Relaxed structures from a DFT study of an O vacancy holding one H in amorphous In-Zn oxide (In:Zn = 1:1)

They can include metastable forms and reference structures, such as a clean host or a free molecule. Learned potentials proposed many of the starting structures, and made any amorphous part.

A periodic cell (HIn36O89Zn36, charge +1), relaxed in r2SCAN:
162
Lattice="12.7562 0 0 0 12.7562 0 0 0 12.7562" pbc="T T T"
In 0.057 2.485 0.083
O 0.426 7.213 0.069
In 9.053 0.962 0.329
O 1.854 3.675 0.267
In 4.579 7.668 0.325
O 10.833 12.228 0.257
O 6.927 1.648 0.619
O 3.961 11.131 0.725
O 6.773 7.3 0.809
O 3.426 1.038 0.911
O 10.726 2.222 0.866
In 5.447 0.02 0.989
In 10.262 4.272 0.974
Zn 3.696 4.311 1.085
In 11.09 10.292 1.137
In 2.024 12.143 1.101
O 3.439 6.151 1.29
O 10.721 6.262 1.267
O 9.16 9.492 1.298
O 0.54 10.48 1.273
O 6.69 10.999 1.266
O 0.595 0.999 1.534
O 8.047 4.513 1.465
Zn 11.473 0.448 1.803
Zn 6.726 3.086 1.934
In 12.752 6.736 2.235
O 8.992 0.368 2.265
O 4.826 8.339 2.314
Zn 5.036 10.26 2.256
O 4.828 3.403 2.385
O 11.735 8.569 2.444
H 0.066 4.89 2.479
Zn 3.724 1.815 2.727
In 8.303 11.147 2.66
O 1.682 7.878 2.947
In 6.722 7.474 2.978
O 5.035 0.37 3.089
O 10.305 3.747 3.215
In 0.879 9.734 3.183
O 10.366 10.714 3.24
In 3.478 6.942 3.288
In 9.794 8.596 3.332
O 1.955 11.728 3.31
Zn 8.623 4.863 3.361
O 8.696 6.803 3.413
O 7.659 9.3 3.552
O 11.481 0.497 3.721
In 9.605 1.757 3.709
O 7.512 2.446 3.672
In 0.774 0.815 4.033
O 5.389 6.09 3.957
Zn 6.582 0.667 4.149
Zn 4.55 4.303 4.072
O 4.901 10.453 4.142
O 2.576 1.818 4.252
O 2.7 4.994 4.287
Zn 3.727 11.924 4.32
In 11.855 4.478 4.421
O 12.672 6.385 4.59
O 7.698 11.909 4.55
Zn 11.313 11.452 4.759
O 12.647 9.712 4.992
O 0.105 2.742 5.081
O 8.321 4.862 5.302
In 6.603 9.993 5.281
Zn 1.772 6.382 5.535
Zn 8.71 6.795 5.464
O 10.04 8.287 5.525
In 7.083 3.231 5.622
In 2.162 3.378 5.64
O 3.395 7.485 5.607
Zn 11.96 7.903 5.646
O 4.924 3.293 5.687
O 6.86 7.785 5.658
O 9.57 1.609 5.765
Zn 5.182 6.633 5.872
O 0.488 12.389 5.888
O 6.747 1.14 6.15
O 3.702 12.641 6.156
Zn 4.751 1.472 6.309
Zn 1.088 10.436 6.259
Zn 11.306 2.3 6.353
O 11.022 4.288 6.441
In 8.566 12.568 6.44
O 10.484 11.481 6.52
Zn 1.977 0.371 6.925
O 1.611 5.002 6.912
O 8.037 10.506 6.868
Zn 9.773 9.631 6.987
O 5.367 9.972 7.031
Zn 3.808 8.735 7.053
O 12.532 7.114 7.34
O 2.668 10.317 7.262
Zn 9.263 4.406 7.38
Zn 12.422 5.194 7.433
Zn 7.274 7.193 7.437
O 2.172 2.264 7.508
O 7.45 3.513 7.668
O 5.627 6.223 7.769
O 8.977 6.296 7.795
In 11.999 12.006 7.896
O 11.613 1.373 8.006
O 0.014 10.074 7.985
In 4.4 11.607 7.992
O 4.971 0.986 8.308
Zn 6.849 1.68 8.306
Zn 6.908 10.047 8.322
O 8.327 0.385 8.575
O 1.124 12.699 8.702
Zn 2.106 4.773 8.751
Zn 3.669 2.206 8.95
In 6.087 4.554 8.907
In 12.096 8.271 8.945
O 10.143 9.055 8.94
O 3.924 8.26 8.993
O 7.368 8.348 9.03
Zn 1.772 10.186 8.991
In 0.597 2.035 9.133
O 0.097 4.092 9.079
O 3.992 4.111 9.147
O 9.838 3.359 9.276
In 10.136 1.216 9.51
O 5.933 11.149 9.513
In 9.076 7.237 9.661
O 3.258 11.208 9.837
In 5.692 7.569 9.922
O 11.003 12.003 9.853
O 6.603 2.805 10.086
O 11.139 6.634 10.235
O 0.993 8.755 10.156
O 2.415 1.775 10.434
In 11.222 4.489 10.386
O 7.113 5.86 10.372
In 7.369 12.333 10.436
Zn 2.094 12.612 10.435
In 2.686 7.537 10.463
Zn 10.146 10.344 10.498
Zn 8.365 3.305 10.616
O 2.016 5.573 10.563
O 12.19 1.641 10.955
Zn 3.837 4.736 11.013
O 8.718 1.223 11.104
O 4.483 6.538 11.282
O 8.461 10.791 11.305
In 4.546 10.703 11.395
Zn 12.081 12.433 11.476
O 5.606 0.037 11.607
Zn 5.884 2.1 11.729
O 8.938 7.632 11.745
O 5.78 9.021 11.671
O 9.327 4.529 11.759
O 1.129 11.719 11.844
O 11.469 9.436 11.914
O 3.013 8.906 12.068
Zn 2.987 2.229 12.221
O 4.556 3.447 12.207
In 0.941 9.387 12.236
O 12.072 4.395 12.281
Zn 1.073 5.39 12.318
In 11.04 7.361 12.298
In 7.814 5.884 12.461
In 7.67 9.311 12.621

A periodic cell (HIn36O89Zn36, charge +1), relaxed in HSE06:
162
Lattice="12.7562 0 0 0 12.7562 0 0 0 12.7562" pbc="T T T"
In 0.05 2.492 0.073
O 0.411 7.209 0.07
In 9.052 0.964 0.344
O 1.839 3.676 0.254
In 4.558 7.68 0.326
O 10.825 12.211 0.27
O 6.928 1.646 0.625
O 3.967 11.139 0.71
O 6.768 7.305 0.787
O 3.427 1.026 0.911
O 10.714 2.232 0.862
In 5.446 0.024 0.991
In 10.248 4.274 0.958
Zn 3.692 4.314 1.083
In 11.081 10.279 1.142
In 2.025 12.136 1.095
O 10.714 6.251 1.243
O 3.465 6.156 1.312
O 9.147 9.497 1.295
O 0.532 10.464 1.275
O 6.699 11.02 1.277
O 0.598 0.996 1.484
O 8.047 4.52 1.46
Zn 11.491 0.454 1.79
Zn 6.727 3.088 1.939
In 12.746 6.739 2.228
O 8.996 0.37 2.273
O 4.822 8.348 2.299
Zn 5.052 10.267 2.255
O 4.822 3.404 2.387
O 11.716 8.555 2.447
H 0.074 4.912 2.453
Zn 3.729 1.808 2.732
In 8.303 11.145 2.666
In 6.713 7.482 2.937
O 1.676 7.874 2.955
O 5.049 0.373 3.087
O 10.315 3.745 3.219
In 0.875 9.725 3.174
O 10.354 10.701 3.233
In 3.481 6.957 3.287
In 9.778 8.595 3.324
O 1.951 11.724 3.298
Zn 8.636 4.866 3.362
O 8.671 6.81 3.394
O 7.646 9.293 3.549
O 11.505 0.484 3.707
In 9.62 1.756 3.702
O 7.536 2.457 3.677
O 5.391 6.118 3.943
In 0.779 0.796 4.047
Zn 6.609 0.673 4.14
Zn 4.553 4.317 4.069
O 4.916 10.459 4.142
O 2.553 1.823 4.247
O 2.706 4.987 4.303
Zn 3.735 11.92 4.325
In 11.843 4.476 4.434
O 12.666 6.363 4.597
O 7.705 11.901 4.551
Zn 11.306 11.443 4.754
O 12.663 9.711 4.98
O 0.094 2.747 5.074
O 8.321 4.869 5.31
In 6.604 9.993 5.282
Zn 8.659 6.828 5.433
Zn 1.787 6.368 5.534
O 10.035 8.289 5.506
In 7.091 3.23 5.622
In 2.129 3.375 5.632
O 3.4 7.492 5.605
Zn 11.952 7.892 5.634
O 9.593 1.576 5.743
O 4.96 3.28 5.657
O 6.867 7.801 5.7
Zn 5.189 6.64 5.865
O 0.496 12.395 5.895
O 6.77 1.142 6.148
O 3.703 12.643 6.163
Zn 4.768 1.47 6.311
Zn 1.078 10.447 6.27
Zn 11.304 2.294 6.368
O 11.024 4.281 6.447
In 8.568 12.565 6.438
O 10.49 11.485 6.524
Zn 1.979 0.38 6.935
O 1.606 4.994 6.912
O 8.034 10.515 6.866
Zn 9.767 9.635 6.974
O 5.364 9.992 7.026
Zn 3.808 8.745 7.065
Zn 9.247 4.441 7.339
O 12.513 7.119 7.345
O 2.667 10.322 7.274
Zn 12.427 5.194 7.439
O 2.162 2.274 7.507
Zn 7.256 7.168 7.476
O 7.452 3.517 7.665
O 5.623 6.185 7.752
O 8.968 6.303 7.831
In 11.995 12.008 7.905
O 11.615 1.363 8.023
O 0.009 10.085 7.991
In 4.404 11.612 7.994
O 4.971 0.99 8.3
Zn 6.859 1.68 8.302
Zn 6.897 10.037 8.316
O 8.335 0.383 8.582
Zn 2.116 4.761 8.749
O 1.118 12.7 8.708
In 6.092 4.549 8.91
In 12.105 8.277 8.941
O 10.159 9.054 8.941
Zn 3.662 2.203 8.952
O 3.944 8.233 9.001
Zn 1.77 10.203 8.998
In 0.593 2.029 9.146
O 0.098 4.081 9.089
O 7.356 8.346 9.052
O 4.004 4.106 9.154
O 9.86 3.33 9.306
In 10.136 1.203 9.519
O 5.943 11.169 9.504
In 9.088 7.267 9.662
O 3.275 11.216 9.845
O 11.006 12.005 9.858
In 5.696 7.572 9.959
O 6.614 2.806 10.088
O 11.135 6.634 10.239
O 0.992 8.758 10.154
O 2.413 1.767 10.435
In 11.216 4.494 10.377
O 7.07 5.856 10.389
In 7.381 12.324 10.44
Zn 2.087 12.606 10.441
O 2.021 5.597 10.55
In 2.689 7.551 10.462
Zn 10.152 10.344 10.503
Zn 8.379 3.292 10.615
O 12.213 1.624 10.967
Zn 3.843 4.751 11.008
O 8.727 1.194 11.121
O 4.471 6.556 11.299
O 8.45 10.77 11.29
In 4.569 10.733 11.393
Zn 12.082 12.429 11.495
O 5.63 0.027 11.617
Zn 5.891 2.106 11.734
O 8.934 7.63 11.736
O 5.771 9.042 11.684
O 9.31 4.54 11.76
O 11.466 9.422 11.93
O 1.133 11.7 11.851
O 2.99 8.89 12.078
Zn 2.983 2.233 12.229
O 4.546 3.447 12.202
In 0.932 9.373 12.242
O 12.058 4.383 12.261
Zn 1.055 5.385 12.288
In 11.037 7.352 12.292
In 7.811 5.891 12.453
In 7.67 9.312 12.616

A periodic cell (In36O90Zn36), relaxed in r2SCAN:
162
Lattice="12.7562 0 0 0 12.7562 0 0 0 12.7562" pbc="T T T"
In 0.158 2.518 0.15
O 0.435 7.211 0.111
In 8.318 6.009 0.165
In 9.109 1.123 0.35
O 1.957 3.675 0.259
O 10.905 12.243 0.286
In 4.7 7.635 0.364
O 6.962 1.66 0.657
O 4.008 11.12 0.741
O 3.469 1.027 0.925
O 10.841 2.249 0.917
O 6.916 7.348 0.904
In 5.495 0.025 0.998
O 10.268 6.372 1.039
Zn 3.763 4.306 1.094
In 11.168 10.308 1.133
In 2.067 12.145 1.116
In 10.627 4.326 1.223
O 3.484 6.152 1.301
O 9.242 9.512 1.297
O 0.609 10.464 1.289
O 6.748 11.007 1.278
O 0.657 0.998 1.6
O 8.11 4.456 1.632
Zn 11.503 0.473 1.838
Zn 6.758 3.09 1.984
O 9.077 0.383 2.246
O 12.472 4.797 2.308
In 0.189 6.796 2.305
O 4.912 8.329 2.348
Zn 5.104 10.254 2.262
O 4.851 3.383 2.414
O 11.789 8.529 2.439
In 8.393 11.164 2.639
Zn 3.745 1.799 2.743
O 1.819 7.97 2.917
O 5.045 0.343 3.099
In 6.809 7.488 3.091
In 0.942 9.784 3.22
O 10.463 10.714 3.241
In 3.549 6.94 3.303
In 9.866 8.6 3.341
O 2.003 11.736 3.336
O 10.258 3.661 3.37
Zn 8.645 4.828 3.469
O 8.798 6.79 3.5
O 7.76 9.331 3.557
O 7.494 2.358 3.715
O 11.516 0.498 3.767
In 9.601 1.703 3.776
O 5.438 6.043 3.922
In 0.808 0.836 4.058
Zn 4.582 4.266 4.105
O 4.977 10.467 4.149
Zn 6.582 0.598 4.178
O 2.624 1.816 4.287
O 2.753 5.001 4.315
Zn 3.766 11.908 4.343
In 11.964 4.453 4.35
O 7.798 11.915 4.548
O 0.051 6.4 4.6
Zn 11.367 11.46 4.788
O 12.717 9.713 5.02
O 0.163 2.726 5.139
In 6.675 10.006 5.286
O 8.269 4.855 5.37
Zn 8.845 6.785 5.541
O 10.135 8.324 5.53
In 7.099 3.159 5.635
Zn 1.841 6.388 5.586
O 3.44 7.514 5.595
O 6.882 7.802 5.582
Zn 12.039 7.892 5.642
O 4.926 3.267 5.741
In 2.21 3.378 5.68
O 9.582 1.612 5.837
Zn 5.21 6.609 5.794
O 0.515 12.382 5.918
O 6.739 1.068 6.174
O 3.703 12.608 6.19
Zn 4.764 1.435 6.343
Zn 1.126 10.445 6.319
Zn 11.329 2.342 6.383
O 11.065 4.326 6.407
O 10.524 11.491 6.543
In 8.595 12.562 6.48
O 1.659 5.001 6.949
O 8.084 10.497 6.888
Zn 1.986 0.381 6.955
Zn 9.833 9.633 7.002
O 5.415 9.989 7.03
Zn 3.896 8.703 7.095
Zn 9.275 4.423 7.325
O 12.61 7.12 7.345
O 2.709 10.256 7.318
Zn 12.45 5.193 7.436
Zn 7.244 7.18 7.386
O 2.189 2.259 7.542
O 5.615 6.18 7.62
O 9.032 6.362 7.645
O 7.481 3.459 7.655
In 11.998 12.044 7.945
O 0.038 10.108 8.04
In 4.424 11.585 8.022
O 11.604 1.419 8.062
O 4.984 0.965 8.341
Zn 6.938 10.05 8.339
Zn 6.867 1.663 8.376
O 8.338 0.371 8.594
In 6.03 4.523 8.749
O 1.137 12.713 8.735
Zn 2.097 4.784 8.805
O 10.192 9.046 8.932
Zn 3.682 2.191 8.968
O 4.093 8.211 9.026
O 7.401 8.327 8.969
In 12.147 8.267 8.95
Zn 1.785 10.199 9.034
O 0.115 4.112 9.113
In 0.607 2.05 9.179
O 3.984 4.103 9.151
O 9.811 3.454 9.267
In 10.074 1.307 9.542
O 5.963 11.133 9.547
In 9.099 7.189 9.598
O 3.286 11.195 9.874
O 11.005 12.057 9.876
In 5.848 7.506 10.007
O 6.629 2.845 10.067
O 7.277 5.748 10.079
O 11.171 6.629 10.198
O 1.069 8.711 10.166
O 2.449 1.77 10.456
Zn 8.232 3.842 10.49
In 11.223 4.47 10.455
In 2.81 7.539 10.47
Zn 10.191 10.354 10.473
In 7.417 12.306 10.486
Zn 2.126 12.613 10.46
O 2.105 5.593 10.608
O 12.25 1.683 11.017
Zn 3.92 4.711 11.028
O 8.727 1.133 11.139
O 4.612 6.496 11.324
O 8.495 10.728 11.27
In 4.606 10.689 11.415
Zn 12.098 12.474 11.493
O 5.643 0.032 11.628
O 8.957 7.7 11.649
Zn 6.026 2.13 11.734
O 5.84 8.993 11.708
O 9.404 4.522 11.835
O 11.556 9.467 11.894
O 1.16 11.719 11.863
O 3.086 8.877 12.094
Zn 3.08 2.215 12.222
O 4.635 3.429 12.227
In 11.105 7.41 12.227
In 1.018 9.384 12.243
O 12.166 4.426 12.286
Zn 1.145 5.398 12.352
In 7.741 9.305 12.633

A periodic cell (HIn36O89Zn36, charge -1), relaxed in r2SCAN:
162
Lattice="12.7562 0 0 0 12.7562 0 0 0 12.7562" pbc="T T T"
In 8.343 6.043 0.18
In 8.93 0.88 0.315
In 4.69 7.689 0.3
O 10.86 12.319 0.269
O 6.829 1.656 0.581
O 2.067 3.811 0.599
O 3.923 11.133 0.727
O 3.463 1.064 0.869
O 6.889 7.362 0.855
In 5.443 12.754 0.936
In 10.548 4.181 0.972
O 10.331 6.296 1.032
Zn 3.98 4.388 1.054
In 11.097 10.373 1.118
In 2.046 12.207 1.112
O 10.353 2.131 1.218
O 3.55 6.204 1.246
O 6.639 10.933 1.216
O 9.181 9.513 1.265
O 0.556 10.552 1.283
Zn 11.723 0.728 1.558
O 8.07 4.499 1.597
O 0.8 1.071 1.819
H 0.291 5.32 1.771
Zn 6.787 3.092 1.904
O 8.662 0.274 2.242
In 0.205 6.957 2.217
Zn 5.008 10.25 2.24
O 4.887 8.33 2.312
In 1.071 3.259 2.361
O 4.924 3.419 2.441
O 11.753 8.596 2.393
In 8.261 11.066 2.633
Zn 3.852 1.799 2.691
O 1.832 8.068 2.904
In 6.753 7.464 3.038
O 5.047 0.317 3.079
O 10.415 3.848 3.229
In 0.944 9.866 3.207
O 10.355 10.698 3.218
In 3.518 6.94 3.257
In 9.834 8.595 3.304
In 9.703 1.739 3.398
Zn 8.74 4.883 3.382
O 8.745 6.821 3.432
O 2.027 11.735 3.372
O 11.466 0.471 3.599
O 7.581 2.384 3.597
O 7.688 9.279 3.562
O 2.4 2.095 3.904
O 5.4 6.064 3.944
Zn 6.677 0.631 4.019
In 0.763 0.729 4.106
Zn 4.591 4.276 4.149
O 2.691 5.04 4.15
O 4.904 10.404 4.135
In 12.065 4.324 4.429
Zn 3.785 11.889 4.362
O 12.74 6.347 4.495
O 7.662 11.83 4.576
Zn 11.265 11.485 4.708
O 12.655 9.677 4.963
O 0.19 2.54 5.343
O 8.354 4.869 5.291
In 6.604 9.968 5.283
Zn 1.805 6.335 5.504
Zn 8.82 6.775 5.495
O 10.099 8.303 5.493
O 9.482 1.646 5.578
In 7.669 2.963 5.603
O 3.377 7.504 5.602
O 6.86 7.783 5.608
Zn 12.002 7.85 5.572
In 2.283 3.323 5.734
O 4.448 3.281 5.799
Zn 5.162 6.665 5.811
O 0.46 12.319 5.9
O 6.71 1.121 6.08
O 3.637 12.701 6.139
Zn 4.795 1.492 6.339
Zn 11.227 2.263 6.311
Zn 1.038 10.392 6.284
O 11.048 4.271 6.396
In 8.535 12.519 6.411
O 10.447 11.482 6.468
O 1.634 4.98 6.901
O 8.034 10.452 6.889
Zn 1.901 0.341 6.978
Zn 9.782 9.596 6.98
O 5.327 9.977 7.013
Zn 3.776 8.713 7.095
O 12.568 7.094 7.281
O 2.639 10.317 7.282
Zn 12.425 5.172 7.418
Zn 7.253 7.159 7.386
Zn 9.342 4.477 7.469
O 2.107 2.2 7.608
O 7.452 3.469 7.596
O 9.033 6.384 7.635
O 5.566 6.242 7.671
O 11.463 1.329 7.947
In 11.886 11.985 7.937
O 12.707 10.062 7.97
In 4.362 11.61 7.982
O 4.94 0.979 8.329
Zn 6.866 9.997 8.311
Zn 6.825 1.682 8.367
O 8.289 0.384 8.499
In 5.97 4.497 8.672
O 1.026 12.659 8.741
Zn 2.04 4.744 8.793
In 12.088 8.215 8.91
O 10.143 9.021 8.915
Zn 3.587 2.161 9.002
O 3.93 8.204 9.014
O 7.354 8.301 8.989
Zn 1.7 10.246 8.998
In 0.461 2.016 9.107
O 0.092 4.104 9.061
O 3.931 4.086 9.109
O 9.746 3.51 9.233
In 10.016 1.315 9.535
O 5.891 11.112 9.482
In 9.07 7.157 9.614
O 3.211 11.25 9.844
In 5.724 7.465 9.886
O 10.936 12.006 9.862
O 6.571 2.852 10.022
O 7.239 5.714 10.025
O 0.995 8.761 10.117
O 11.143 6.564 10.152
In 7.35 12.266 10.402
O 2.289 1.829 10.485
Zn 8.168 3.879 10.464
In 11.275 4.273 10.509
In 2.676 7.527 10.508
Zn 10.171 10.318 10.493
Zn 2.062 12.662 10.461
O 2.037 5.546 10.639
O 11.789 1.823 10.71
Zn 3.875 4.716 10.979
O 8.603 1.076 11.094
O 4.54 6.507 11.274
O 8.449 10.732 11.254
In 4.522 10.673 11.375
Zn 12.002 12.686 11.43
O 5.788 8.99 11.633
O 5.578 12.735 11.565
Zn 5.892 2.094 11.656
O 8.969 7.679 11.655
O 9.363 4.471 11.835
O 11.475 9.474 11.906
O 1.037 11.851 11.868
O 3.032 8.957 12.036
O 4.518 3.394 12.157
In 11.158 7.336 12.177
In 0.935 9.484 12.196
Zn 2.796 2.319 12.291
O 12.123 4.522 12.349
Zn 1.111 5.348 12.431
In 7.686 9.292 12.585
O 0.487 7.35 12.718

A periodic cell (HIn36O89Zn36, charge -1), relaxed in HSE06:
162
Lattice="12.7562 0 0 0 12.7562 0 0 0 12.7562" pbc="T T T"
In 8.35 6.049 0.196
In 8.927 0.883 0.328
In 4.679 7.7 0.295
O 10.863 12.3 0.285
O 6.832 1.653 0.588
O 2.056 3.81 0.606
O 3.928 11.137 0.718
O 6.893 7.37 0.841
In 5.442 0 0.936
O 3.458 1.049 0.868
In 10.541 4.174 0.952
O 10.331 6.28 1.012
Zn 3.97 4.381 1.057
In 11.096 10.359 1.131
In 2.047 12.194 1.111
O 10.347 2.134 1.211
O 3.58 6.207 1.25
O 6.649 10.954 1.23
O 9.171 9.526 1.268
O 0.559 10.526 1.289
Zn 11.712 0.72 1.568
O 8.064 4.511 1.601
O 0.799 1.048 1.814
H 0.242 5.332 1.756
Zn 6.791 3.094 1.915
O 8.685 0.271 2.247
In 0.198 6.96 2.227
Zn 5.028 10.258 2.244
In 1.053 3.236 2.346
O 4.885 8.338 2.295
O 4.923 3.42 2.446
O 11.727 8.576 2.392
In 8.265 11.068 2.641
Zn 3.857 1.794 2.689
O 1.827 8.054 2.906
In 6.748 7.478 3.005
O 5.062 0.319 3.073
O 10.421 3.841 3.22
In 3.525 6.943 3.243
In 0.967 9.858 3.205
O 10.353 10.69 3.222
In 9.824 8.6 3.311
In 9.71 1.743 3.397
Zn 8.76 4.893 3.384
O 8.726 6.835 3.419
O 2.033 11.723 3.363
O 11.469 0.477 3.603
O 7.602 2.388 3.604
O 7.678 9.279 3.562
O 2.388 2.093 3.891
O 5.411 6.091 3.932
Zn 6.693 0.632 4.019
In 0.766 0.728 4.093
Zn 4.584 4.293 4.145
O 2.708 5.066 4.146
O 4.927 10.414 4.14
In 12.073 4.314 4.409
Zn 3.791 11.886 4.369
O 12.74 6.327 4.495
O 7.676 11.829 4.582
Zn 11.264 11.489 4.709
O 12.684 9.665 4.949
O 0.197 2.543 5.33
O 8.375 4.864 5.301
In 6.612 9.97 5.289
Zn 1.829 6.324 5.501
Zn 8.775 6.801 5.483
O 10.101 8.301 5.483
O 9.493 1.638 5.572
In 7.708 2.954 5.608
O 3.384 7.521 5.602
O 6.884 7.797 5.648
Zn 12.003 7.838 5.566
In 2.273 3.313 5.728
O 4.412 3.263 5.776
Zn 5.172 6.691 5.798
O 0.468 12.326 5.88
O 6.723 1.131 6.072
O 3.637 12.698 6.15
Zn 4.804 1.489 6.34
Zn 11.243 2.259 6.317
Zn 1.026 10.407 6.294
O 11.063 4.263 6.386
In 8.537 12.52 6.417
O 10.45 11.491 6.475
O 1.638 4.968 6.894
O 8.034 10.465 6.89
Zn 1.894 0.343 6.98
Zn 9.778 9.6 6.971
O 5.325 9.997 7.009
Zn 3.773 8.728 7.103
O 12.559 7.096 7.289
O 2.636 10.328 7.296
Zn 12.438 5.167 7.407
Zn 7.234 7.125 7.427
Zn 9.351 4.498 7.45
O 2.087 2.201 7.612
O 7.439 3.471 7.586
O 5.55 6.215 7.648
O 9.029 6.395 7.656
O 11.461 1.322 7.956
O 12.699 10.07 7.974
In 4.365 11.615 7.989
In 11.875 11.984 7.954
O 4.938 0.983 8.325
Zn 6.857 9.992 8.305
Zn 6.829 1.687 8.372
O 8.297 0.392 8.503
In 5.962 4.492 8.66
O 1.016 12.654 8.743
Zn 2.043 4.733 8.792
In 12.094 8.218 8.906
O 10.155 9.015 8.914
Zn 3.573 2.158 8.998
O 3.939 8.183 9.019
O 7.341 8.303 9.006
Zn 1.697 10.256 9.004
In 0.453 2.01 9.117
O 0.09 4.097 9.067
O 3.937 4.081 9.113
O 9.755 3.511 9.234
In 10.018 1.315 9.546
O 5.899 11.132 9.473
In 9.073 7.184 9.615
In 5.724 7.47 9.905
O 3.224 11.255 9.854
O 10.93 11.997 9.863
O 6.58 2.859 10.025
O 7.21 5.721 9.994
O 0.992 8.762 10.117
O 11.136 6.576 10.162
Zn 8.168 3.918 10.435
In 7.358 12.254 10.411
O 2.282 1.819 10.486
In 11.266 4.295 10.495
In 2.679 7.538 10.506
Zn 10.17 10.311 10.5
Zn 2.05 12.653 10.466
O 2.043 5.567 10.634
O 11.789 1.799 10.702
Zn 3.882 4.731 10.974
O 8.621 1.033 11.108
O 8.433 10.703 11.238
O 4.542 6.521 11.28
In 4.53 10.689 11.381
Zn 11.992 12.669 11.439
O 5.778 9.007 11.649
O 5.597 12.72 11.577
Zn 5.903 2.106 11.663
O 8.961 7.674 11.654
O 9.346 4.487 11.833
O 11.473 9.465 11.924
O 1.039 11.838 11.88
O 3.017 8.947 12.037
O 4.508 3.395 12.151
In 11.149 7.339 12.178
In 0.928 9.464 12.204
Zn 2.795 2.318 12.295
O 12.109 4.494 12.33
Zn 1.09 5.34 12.416
In 7.687 9.291 12.588
O 0.467 7.347 12.722

A periodic cell (HIn36O89Zn36, charge +1), relaxed in r2SCAN:
162
Lattice="12.7562 0 0 0 12.7562 0 0 0 12.7562" pbc="T T T"
In 0.065 2.457 0.059
O 0.489 7.213 0.084
O 10.835 12.214 0.233
In 9.043 0.94 0.323
O 1.851 3.669 0.32
In 4.567 7.676 0.29
O 6.918 1.64 0.616
O 3.952 11.137 0.711
O 10.734 2.189 0.822
O 6.75 7.298 0.756
O 3.429 1.056 0.911
In 5.435 0.024 0.987
In 10.266 4.232 0.991
Zn 3.719 4.315 1.106
In 11.08 10.298 1.131
In 2.033 12.161 1.076
O 3.417 6.155 1.273
O 9.141 9.505 1.287
O 0.545 10.511 1.254
O 6.673 11.008 1.253
O 8.04 4.495 1.43
O 10.99 6.152 1.37
O 0.588 0.991 1.526
Zn 11.46 0.439 1.787
Zn 6.726 3.06 1.952
O 9.006 0.349 2.248
In 0.078 6.909 2.251
O 4.824 8.348 2.272
Zn 5.029 10.266 2.252
O 4.835 3.406 2.407
O 11.712 8.638 2.437
In 8.277 11.153 2.65
Zn 3.713 1.829 2.743
In 6.703 7.486 2.927
O 1.781 8.017 2.852
O 5.012 0.372 3.096
O 10.281 3.704 3.17
In 0.934 9.842 3.179
O 10.334 10.731 3.235
Zn 8.601 4.88 3.314
O 8.654 6.83 3.264
In 3.498 6.954 3.278
In 9.76 8.62 3.322
O 1.976 11.777 3.297
O 7.627 9.31 3.532
O 11.473 0.48 3.709
In 9.602 1.741 3.692
O 7.506 2.386 3.665
O 5.391 6.115 3.937
In 0.741 0.846 4.006
Zn 4.591 4.305 4.116
O 4.897 10.437 4.142
Zn 6.561 0.65 4.167
O 2.521 1.856 4.243
O 2.74 4.985 4.267
Zn 3.745 11.925 4.32
O 0.123 6.327 4.376
O 7.688 11.899 4.552
In 11.514 4.633 4.659
H 10.432 6.067 4.754
Zn 11.296 11.434 4.751
O 12.741 2.865 5.022
O 12.67 9.694 4.96
O 8.206 4.877 5.208
In 6.618 9.978 5.281
Zn 8.804 6.75 5.361
Zn 1.84 6.367 5.519
Zn 11.962 7.831 5.489
O 10.058 8.353 5.496
In 7.149 3.185 5.633
In 2.03 3.414 5.589
O 3.447 7.477 5.591
O 5.001 3.297 5.702
O 6.949 7.767 5.667
O 9.555 1.604 5.752
Zn 5.261 6.648 5.865
O 0.488 12.4 5.863
O 3.715 12.662 6.144
O 6.751 1.111 6.178
Zn 1.089 10.431 6.239
Zn 4.749 1.503 6.312
Zn 11.311 2.236 6.345
In 8.564 12.557 6.442
O 10.495 11.486 6.521
O 10.999 4.17 6.698
Zn 1.981 0.385 6.892
O 1.604 5.026 6.918
O 8.047 10.503 6.875
Zn 3.818 8.738 7.026
Zn 9.785 9.632 6.981
O 5.381 9.962 7.023
O 12.493 7.09 7.227
O 2.681 10.324 7.229
Zn 7.396 7.138 7.416
O 2.143 2.286 7.475
Zn 12.435 5.184 7.501
Zn 9.282 4.332 7.603
O 7.48 3.483 7.692
O 5.692 6.238 7.784
O 9.037 6.234 7.89
In 12.016 11.986 7.894
O 11.61 1.338 8.015
O 0.037 10.057 7.96
In 4.414 11.609 7.97
O 4.959 0.989 8.312
Zn 6.846 1.655 8.323
Zn 6.919 10.014 8.32
O 8.334 0.367 8.584
Zn 2.133 4.753 8.748
O 1.145 12.699 8.676
Zn 3.652 2.214 8.927
In 6.11 4.541 8.903
In 12.114 8.237 8.873
O 10.171 9.032 8.939
O 3.909 8.245 8.959
O 7.407 8.322 9.026
Zn 1.798 10.159 8.966
In 0.596 2.022 9.117
O 0.138 4.083 9.123
O 4.012 4.11 9.139
O 9.853 3.307 9.365
In 10.144 1.171 9.526
O 5.939 11.142 9.489
In 9.11 7.232 9.711
O 3.268 11.197 9.813
In 5.696 7.551 9.858
O 11.022 11.966 9.852
O 6.615 2.801 10.103
O 0.987 8.733 10.126
O 11.196 6.62 10.251
O 2.418 1.78 10.431
In 11.247 4.474 10.41
O 7.119 5.842 10.384
In 2.686 7.53 10.445
In 7.376 12.299 10.434
Zn 2.116 12.612 10.404
Zn 10.175 10.306 10.504
O 2.036 5.561 10.569
Zn 8.373 3.272 10.68
O 12.198 1.617 10.939
Zn 3.864 4.739 11.007
O 8.711 1.19 11.107
O 4.493 6.547 11.25
O 8.471 10.746 11.283
In 4.554 10.704 11.378
Zn 12.094 12.415 11.47
O 5.609 0.024 11.598
O 5.785 9.021 11.634
Zn 5.872 2.085 11.726
O 9.359 4.532 11.785
O 9.005 7.571 11.809
O 1.148 11.718 11.814
O 11.488 9.4 11.933
O 3.014 8.918 12.033
Zn 2.984 2.248 12.22
O 4.559 3.453 12.214
In 0.951 9.418 12.208
O 12.104 4.378 12.293
Zn 1.111 5.374 12.324
In 11.106 7.307 12.335
In 7.782 5.851 12.448
In 7.665 9.285 12.609
